Relaxed structures: Pm-3m RuAl(100) on P63mc MoN(10-11)

10 cells of RuAl(100) on 2 of MoN(10-11), with [010] along [1-210]; the film is strained by +0.9% and −3.8% in the plane and +1.7% along its normal. The learned potential PET-MAD placed the film on the substrate, for up to three pairs of terminations. DFT then relaxed up to 6 Å on each side of the interface, with the rest of the substrate held and the rest of the film rigid, and the same atoms of each slab alone.

The interface (40 Al, 64 Mo, 64 N and 40 Ru atoms), relaxed in r2SCAN+rVV10:
208
Lattice="5.7333 0 0 0 15.0239 0 0 0 40.32" pbc="T T F"
N 1.433 6.749 7.327
N 4.295 6.746 7.33
N 1.428 14.258 7.33
N 4.3 14.261 7.327
Mo 1.426 1.411 7.76
Mo 4.306 1.41 7.764
N 1.435 3.567 7.824
N 4.299 3.567 7.822
Mo 0 5.321 7.772
Mo 2.861 5.331 7.759
Mo 1.439 8.922 7.764
Mo 4.292 8.923 7.76
N 1.432 11.079 7.822
N 4.301 11.079 7.824
Mo 2.867 12.833 7.772
Mo 5.727 12.843 7.759
N 0.003 0.843 9.213
N 2.862 0.864 9.194
N 2.869 8.354 9.213
N 5.729 8.376 9.194
Mo 2.872 2.974 9.273
Mo 5.729 2.968 9.267
Mo 0.005 10.486 9.273
Mo 2.862 10.48 9.267
Mo 1.398 6.71 9.441
Mo 4.336 6.71 9.443
Mo 1.469 14.222 9.443
Mo 4.265 14.222 9.441
N 2.867 5.147 9.779
N 5.732 5.105 9.834
N 2.866 12.617 9.834
N 0 12.659 9.779
N 1.429 2.665 10.95
N 4.296 10.177 10.95
N 4.297 2.624 10.96
N 1.431 10.136 10.96
Mo 0.034 1.072 11.425
Mo 2.814 1.056 11.406
Mo 1.511 4.782 11.44
Mo 4.218 4.765 11.438
Mo 2.901 8.584 11.425
Mo 5.681 8.568 11.406
Mo 1.351 12.277 11.438
Mo 4.378 12.294 11.44
N 4.296 6.913 11.632
N 1.433 6.95 11.625
N 1.429 14.425 11.632
N 4.3 14.462 11.625
N 0 4.23 12.851
N 2.867 11.742 12.851
N 2.867 4.096 12.967
N 0 11.607 12.967
Mo 1.318 2.552 13.134
Mo 4.416 2.552 13.134
Mo 2.867 6.264 13.084
Mo 1.549 10.064 13.134
Mo 4.184 10.064 13.134
Mo 0 13.776 13.084
Mo 0 6.326 13.208
Mo 2.867 13.838 13.208
N 2.867 1.019 13.47
N 0 8.531 13.47
N 0 0.886 13.588
N 2.867 8.399 13.588
N 1.432 5.869 14.712
N 4.301 5.869 14.712
N 1.435 13.381 14.712
N 4.299 13.381 14.712
Mo 1.549 0.526 15.098
Mo 4.184 0.526 15.098
Mo 0 4.211 15.071
Mo 2.867 4.326 15.148
Mo 1.318 8.038 15.098
Mo 4.416 8.038 15.098
Mo 2.867 11.723 15.071
Mo 0 11.838 15.148
N 1.432 2.661 15.334
N 4.301 2.661 15.334
N 1.435 10.173 15.334
N 4.299 10.173 15.334
N 2.865 7.502 16.501
N 5.729 15.015 16.548
N 5.721 7.386 16.63
N 2.858 14.897 16.678
Mo 2.853 2.043 16.84
Mo 4.179 5.821 16.847
Mo 5.714 9.572 16.839
Mo 0.041 2.104 16.934
Mo 1.536 5.843 16.87
Mo 2.912 9.601 16.878
Mo 1.315 13.329 16.877
Mo 4.401 13.344 16.89
N 5.731 4.295 17.173
N 2.868 11.77 17.236
N 2.858 4.17 17.303
N 5.726 11.686 17.337
N 1.457 1.581 18.512
N 4.304 1.667 18.492
N 4.314 9.071 18.497
N 1.452 9.164 18.472
Mo 2.783 7.474 18.638
Mo 0.131 7.528 18.712
Mo 5.639 14.986 18.73
Mo 2.99 0.048 18.822
Mo 1.304 3.765 18.81
Mo 4.41 3.796 18.82
Mo 1.519 11.265 18.898
Mo 4.2 11.253 18.907
N 1.468 5.863 19.046
N 4.307 5.963 18.983
N 4.298 13.399 19.093
N 1.437 13.504 19.053
N 2.853 3.414 20.295
N 5.722 3.253 20.429
N 5.73 10.769 20.403
Mo 5.707 5.372 20.489
N 2.859 10.683 20.474
Mo 2.942 5.502 20.59
Mo 0.042 12.801 20.552
Mo 2.83 12.83 20.551
N 5.727 0.322 20.739
N 5.722 7.483 20.741
N 2.871 7.633 20.7
Mo 1.338 9.056 20.687
Mo 4.398 9.057 20.716
N 2.849 0.113 20.84
Mo 1.512 1.791 20.771
Mo 4.211 1.789 20.761
Ru 2.845 3.847 22.449
Ru 5.708 3.809 22.489
Ru 2.858 6.96 22.594
Ru 5.706 7.034 22.642
Ru 2.858 10.175 22.569
Ru 5.728 10.215 22.576
Ru 2.852 0.776 22.744
Ru 5.719 0.8 22.708
Ru 2.846 13.091 22.835
Ru 5.721 13.061 22.812
Al 1.42 8.579 24.05
Al 1.409 2.429 24.102
Al 4.285 2.429 24.098
Al 1.404 5.406 24.055
Al 4.292 5.4 24.06
Al 4.282 8.582 24.053
Al 1.435 11.515 24.274
Al 4.27 11.513 24.266
Al 1.401 14.493 24.392
Al 4.301 14.493 24.392
Ru 2.849 6.973 25.542
Ru 2.847 3.97 25.578
Ru 5.715 3.968 25.59
Ru 5.717 6.987 25.559
Ru 2.852 9.95 25.641
Ru 5.718 9.959 25.635
Ru 2.85 1.018 25.693
Ru 5.716 1.022 25.704
Ru 2.852 12.973 25.804
Ru 5.717 12.965 25.803
Al 1.417 5.482 27.133
Al 4.282 5.483 27.133
Al 1.419 2.509 27.187
Al 4.28 2.51 27.186
Al 1.419 8.46 27.159
Al 4.282 8.46 27.16
Al 1.42 11.418 27.204
Al 4.282 11.417 27.203
Al 1.417 14.538 27.215
Al 4.284 14.538 27.216
Ru 2.85 0.971 28.683
Ru 5.717 0.971 28.683
Ru 2.85 3.976 28.683
Ru 5.717 3.976 28.683
Ru 2.85 6.981 28.683
Ru 5.717 6.981 28.683
Ru 2.85 9.986 28.683
Ru 5.717 9.986 28.683
Ru 2.85 12.99 28.683
Ru 5.717 12.99 28.683
Al 1.418 2.474 30.157
Al 4.284 2.474 30.157
Al 1.418 5.478 30.157
Al 4.284 5.478 30.157
Al 1.418 8.483 30.157
Al 4.284 8.483 30.157
Al 1.418 11.488 30.157
Al 4.284 11.488 30.157
Al 1.418 14.493 30.157
Al 4.284 14.493 30.157
Ru 2.851 0.97 31.712
Ru 5.717 0.97 31.712
Ru 2.851 3.975 31.712
Ru 5.717 3.975 31.712
Ru 2.851 6.979 31.712
Ru 5.717 6.979 31.712
Ru 2.851 9.984 31.712
Ru 5.717 9.984 31.712
Ru 2.851 12.989 31.712
Ru 5.717 12.989 31.712
Al 1.418 2.475 33.018
Al 4.284 2.475 33.018
Al 1.418 5.48 33.018
Al 4.284 5.48 33.018
Al 1.418 8.485 33.018
Al 4.284 8.485 33.018
Al 1.418 11.489 33.018
Al 4.284 11.489 33.018
Al 1.418 14.494 33.018
Al 4.284 14.494 33.018

The strained slab of Pm-3m RuAl(100) alone (40 Al and 40 Ru atoms), relaxed in r2SCAN+rVV10:
80
Lattice="5.7333 0 0 0 15.0239 0 0 0 24" pbc="T T F"
Ru 5.572 1.018 6.861
Ru 2.999 1.258 6.87
Ru 0.146 4.507 6.859
Ru 2.711 4.48 6.892
Ru 0.157 7.094 6.89
Ru 2.722 7.073 6.859
Ru 5.606 10.335 6.869
Ru 3.03 10.563 6.86
Ru 2.757 13.115 6.891
Ru 0.112 13.488 6.894
Al 1.413 2.723 8.249
Al 4.309 2.875 8.226
Al 4.294 8.707 8.221
Al 1.455 8.859 8.245
Al 4.3 5.79 8.416
Al 1.372 11.767 8.387
Al 4.373 11.891 8.41
Al 4.228 14.715 8.408
Al 1.499 14.839 8.384
Al 1.435 5.79 8.551
Ru 2.888 1.32 9.795
Ru 5.708 1.289 9.776
Ru 5.731 4.248 9.823
Ru 2.868 4.251 9.826
Ru 0.001 7.33 9.823
Ru 2.871 7.335 9.821
Ru 2.895 10.291 9.776
Ru 5.714 10.261 9.794
Ru 0.025 13.332 9.857
Ru 2.844 13.274 9.858
Al 1.428 2.766 11.335
Al 1.435 5.791 11.338
Al 4.301 5.791 11.325
Al 1.44 8.815 11.335
Al 1.428 11.763 11.335
Al 4.31 11.79 11.336
Al 1.441 14.843 11.335
Al 4.293 14.815 11.337
Al 4.304 2.777 11.351
Al 4.298 8.803 11.351
Ru 0.001 1.284 12.816
Ru 2.868 1.284 12.816
Ru 0.001 4.288 12.816
Ru 2.868 4.288 12.816
Ru 0.001 7.293 12.816
Ru 2.868 7.293 12.816
Ru 0.001 10.298 12.816
Ru 2.868 10.298 12.816
Ru 0.001 13.303 12.816
Ru 2.868 13.303 12.816
Al 1.435 2.786 14.289
Al 4.302 2.786 14.289
Al 1.435 5.791 14.289
Al 4.302 5.791 14.289
Al 1.435 8.796 14.289
Al 4.302 8.796 14.289
Al 1.435 11.8 14.289
Al 4.302 11.8 14.289
Al 1.435 14.805 14.289
Al 4.302 14.805 14.289
Ru 0.002 1.282 15.844
Ru 2.868 1.282 15.844
Ru 0.002 4.287 15.844
Ru 2.868 4.287 15.844
Ru 0.002 7.292 15.844
Ru 2.868 7.292 15.844
Ru 0.002 10.297 15.844
Ru 2.868 10.297 15.844
Ru 0.002 13.301 15.844
Ru 2.868 13.301 15.844
Al 1.435 2.788 17.15
Al 4.302 2.788 17.15
Al 1.435 5.792 17.15
Al 4.302 5.792 17.15
Al 1.435 8.797 17.15
Al 4.302 8.797 17.15
Al 1.435 11.802 17.15
Al 4.302 11.802 17.15
Al 1.435 14.807 17.15
Al 4.302 14.807 17.15

The interface (40 Al, 64 Mo, 64 N and 40 Ru atoms), relaxed in r2SCAN+rVV10:
208
Lattice="5.7333 0 0 0 15.0239 0 0 0 40.32" pbc="T T F"
N 1.433 6.749 7.325
N 4.295 6.746 7.328
N 1.428 14.258 7.328
N 4.3 14.261 7.325
Mo 1.426 1.411 7.758
Mo 4.306 1.41 7.762
N 1.435 3.567 7.823
N 4.299 3.567 7.821
Mo 0 5.321 7.77
Mo 2.861 5.331 7.757
Mo 1.439 8.922 7.762
Mo 4.292 8.923 7.758
N 1.432 11.079 7.821
N 4.301 11.079 7.823
Mo 2.867 12.833 7.77
Mo 5.727 12.843 7.757
N 0.003 0.843 9.211
N 2.862 0.864 9.192
N 2.869 8.354 9.211
N 5.729 8.376 9.192
Mo 2.872 2.974 9.271
Mo 5.729 2.968 9.265
Mo 0.005 10.486 9.271
Mo 2.862 10.48 9.265
Mo 1.398 6.71 9.44
Mo 4.336 6.71 9.441
Mo 1.469 14.222 9.441
Mo 4.265 14.222 9.44
N 2.867 5.147 9.777
N 5.732 5.105 9.833
N 2.866 12.617 9.833
N 0 12.659 9.777
N 1.429 2.665 10.948
N 4.296 10.177 10.948
N 4.297 2.624 10.958
N 1.431 10.136 10.958
Mo 0.034 1.072 11.423
Mo 2.814 1.056 11.404
Mo 1.511 4.782 11.438
Mo 4.218 4.765 11.436
Mo 2.901 8.584 11.423
Mo 5.681 8.568 11.404
Mo 1.351 12.277 11.436
Mo 4.378 12.294 11.438
N 4.296 6.913 11.63
N 1.433 6.95 11.623
N 1.429 14.425 11.63
N 4.3 14.462 11.623
N 0 4.23 12.849
N 2.867 11.742 12.849
N 2.867 4.096 12.965
N 0 11.607 12.965
Mo 1.318 2.552 13.133
Mo 4.416 2.552 13.133
Mo 2.867 6.264 13.082
Mo 1.549 10.064 13.133
Mo 4.184 10.064 13.133
Mo 0 13.776 13.082
Mo 0 6.326 13.206
Mo 2.867 13.838 13.206
N 2.867 1.019 13.468
N 0 8.531 13.468
N 0 0.886 13.586
N 2.867 8.399 13.586
N 1.432 5.869 14.71
N 4.301 5.869 14.71
N 1.435 13.381 14.71
N 4.299 13.381 14.71
Mo 1.549 0.526 15.096
Mo 4.184 0.526 15.096
Mo 0 4.211 15.069
Mo 2.867 4.326 15.146
Mo 1.318 8.038 15.096
Mo 4.416 8.038 15.096
Mo 2.867 11.723 15.069
Mo 0 11.838 15.146
N 1.432 2.661 15.332
N 4.301 2.661 15.332
N 1.435 10.173 15.332
N 4.299 10.173 15.332
N 2.866 7.456 16.606
N 0 14.972 16.565
N 5.73 7.372 16.684
N 2.863 14.879 16.658
Mo 2.876 2.038 16.8
Mo 5.724 2.049 16.828
Mo 1.529 5.777 16.841
Mo 4.205 5.777 16.837
Mo 0.019 9.549 16.799
Mo 2.847 9.556 16.826
Mo 1.33 13.295 16.83
Mo 4.404 13.294 16.832
N 2.868 11.756 17.249
N 0.001 4.245 17.282
N 2.871 4.166 17.326
N 0.006 11.68 17.323
N 1.433 1.712 18.395
N 4.301 1.671 18.401
N 1.436 9.202 18.416
N 4.297 9.246 18.401
Mo 0.039 0.097 18.785
Mo 2.828 0.122 18.808
Mo 1.404 3.832 18.938
Mo 4.34 3.827 18.936
Mo 2.909 7.664 18.863
Mo 5.695 7.682 18.87
Mo 1.511 11.39 18.922
Mo 4.236 11.398 18.924
N 1.441 6.033 19.041
N 4.299 6.007 19.035
N 1.44 13.482 19.015
N 4.301 13.51 19.017
Mo 2.867 5.341 20.441
Mo 0.007 5.36 20.434
Mo 1.488 1.497 20.509
Mo 4.255 1.494 20.498
N 0.005 3.196 20.499
N 2.871 3.237 20.501
Mo 1.381 9.118 20.519
Mo 4.365 9.124 20.528
N 0.006 10.841 20.455
N 2.873 10.786 20.482
Mo 2.882 12.934 20.523
Mo 5.726 12.943 20.523
N 0.012 0.059 20.819
N 2.869 15.014 20.841
N 0.002 7.576 20.928
N 2.879 7.66 20.907
Al 0.002 2.769 22.55
Al 0.012 11.109 22.465
Al 2.866 11.114 22.474
Al 2.875 2.765 22.567
Al 0.009 14.678 22.64
Al 2.871 8.14 22.746
Al 2.869 14.669 22.665
Al 0.006 8.132 22.764
Al 0.007 5.461 22.982
Al 2.87 5.459 22.982
Ru 4.311 12.882 23.613
Ru 1.433 12.888 23.669
Ru 1.439 9.801 23.947
Ru 4.307 9.8 23.939
Ru 1.438 1.112 23.958
Ru 4.307 1.11 23.959
Ru 1.437 3.918 24.255
Ru 4.307 3.92 24.254
Ru 1.442 6.91 24.358
Ru 4.302 6.909 24.358
Al 0.002 11.449 25.393
Al 2.875 11.454 25.39
Al 0.004 14.421 25.405
Al 2.873 14.417 25.405
Al 0.004 2.375 25.693
Al 2.873 2.375 25.691
Al 0.005 8.519 25.688
Al 2.873 8.523 25.688
Al 0.006 5.386 25.781
Al 2.872 5.382 25.782
Ru 1.438 12.932 26.988
Ru 4.306 12.933 26.991
Ru 1.44 0.841 27.074
Ru 4.304 0.839 27.073
Ru 1.438 10.014 27.082
Ru 4.305 10.015 27.082
Ru 1.438 3.888 27.188
Ru 4.305 3.888 27.188
Ru 1.439 6.952 27.186
Ru 4.305 6.952 27.185
Al 0.005 2.418 28.598
Al 2.872 2.418 28.598
Al 0.005 5.423 28.598
Al 2.872 5.423 28.598
Al 0.005 8.428 28.598
Al 2.872 8.428 28.598
Al 0.005 11.432 28.598
Al 2.872 11.432 28.598
Al 0.005 14.437 28.598
Al 2.872 14.437 28.598
Ru 1.439 0.916 30.103
Ru 4.306 0.916 30.103
Ru 1.439 3.92 30.103
Ru 4.306 3.92 30.103
Ru 1.439 6.925 30.103
Ru 4.306 6.925 30.103
Ru 1.439 9.93 30.103
Ru 4.306 9.93 30.103
Ru 1.439 12.935 30.103
Ru 4.306 12.935 30.103
Al 0.007 2.418 31.592
Al 2.873 2.418 31.592
Al 0.007 5.423 31.592
Al 2.873 5.423 31.592
Al 0.007 8.428 31.592
Al 2.873 8.428 31.592
Al 0.007 11.433 31.592
Al 2.873 11.433 31.592
Al 0.007 14.438 31.592
Al 2.873 14.438 31.592
Ru 1.44 0.916 33.023
Ru 4.307 0.916 33.023
Ru 1.44 3.921 33.023
Ru 4.307 3.921 33.023
Ru 1.44 6.926 33.023
Ru 4.307 6.926 33.023
Ru 1.44 9.93 33.023
Ru 4.307 9.93 33.023
Ru 1.44 12.935 33.023
Ru 4.307 12.935 33.023

The strained slab of Pm-3m RuAl(100) alone (40 Al and 40 Ru atoms), relaxed in r2SCAN+rVV10:
80
Lattice="5.7333 0 0 0 15.0239 0 0 0 24" pbc="T T F"
Al 0 2.314 6.892
Al 2.867 2.314 6.892
Al 0 5.319 6.892
Al 2.867 5.319 6.892
Al 0 8.324 6.892
Al 2.867 8.324 6.892
Al 0 11.328 6.892
Al 2.867 11.328 6.892
Al 0 14.333 6.892
Al 2.867 14.333 6.892
Ru 1.433 0.812 8.158
Ru 4.3 0.812 8.158
Ru 1.433 3.816 8.158
Ru 4.3 3.816 8.158
Ru 1.433 6.821 8.158
Ru 4.3 6.821 8.158
Ru 1.433 9.826 8.158
Ru 4.3 9.826 8.158
Ru 1.433 12.831 8.158
Ru 4.3 12.831 8.158
Al 0 2.314 9.723
Al 2.867 2.314 9.723
Al 0 5.319 9.723
Al 2.867 5.319 9.723
Al 0 8.324 9.723
Al 2.867 8.324 9.723
Al 0 11.328 9.723
Al 2.867 11.328 9.723
Al 0 14.333 9.723
Al 2.867 14.333 9.723
Ru 1.433 0.812 11.22
Ru 4.3 0.812 11.22
Ru 1.433 3.816 11.22
Ru 4.3 3.816 11.22
Ru 1.433 6.821 11.22
Ru 4.3 6.821 11.22
Ru 1.433 9.826 11.22
Ru 4.3 9.826 11.22
Ru 1.433 12.831 11.22
Ru 4.3 12.831 11.22
Al 0 2.314 12.702
Al 2.866 2.314 12.702
Al 0 5.319 12.702
Al 2.866 5.319 12.702
Al 0 8.324 12.702
Al 2.866 8.324 12.702
Al 0 11.328 12.702
Al 2.866 11.328 12.702
Al 0 14.333 12.702
Al 2.866 14.333 12.702
Ru 1.434 0.812 14.207
Ru 4.301 0.812 14.207
Ru 1.434 3.817 14.207
Ru 4.301 3.817 14.207
Ru 1.434 6.821 14.207
Ru 4.301 6.821 14.207
Ru 1.434 9.826 14.207
Ru 4.301 9.826 14.207
Ru 1.434 12.831 14.207
Ru 4.301 12.831 14.207
Al 0.001 2.314 15.696
Al 2.868 2.314 15.696
Al 0.001 5.319 15.696
Al 2.868 5.319 15.696
Al 0.001 8.324 15.696
Al 2.868 8.324 15.696
Al 0.001 11.329 15.696
Al 2.868 11.329 15.696
Al 0.001 14.334 15.696
Al 2.868 14.334 15.696
Ru 1.435 0.812 17.127
Ru 4.302 0.812 17.127
Ru 1.435 3.817 17.127
Ru 4.302 3.817 17.127
Ru 1.435 6.822 17.127
Ru 4.302 6.822 17.127
Ru 1.435 9.827 17.127
Ru 4.302 9.827 17.127
Ru 1.435 12.831 17.127
Ru 4.302 12.831 17.127
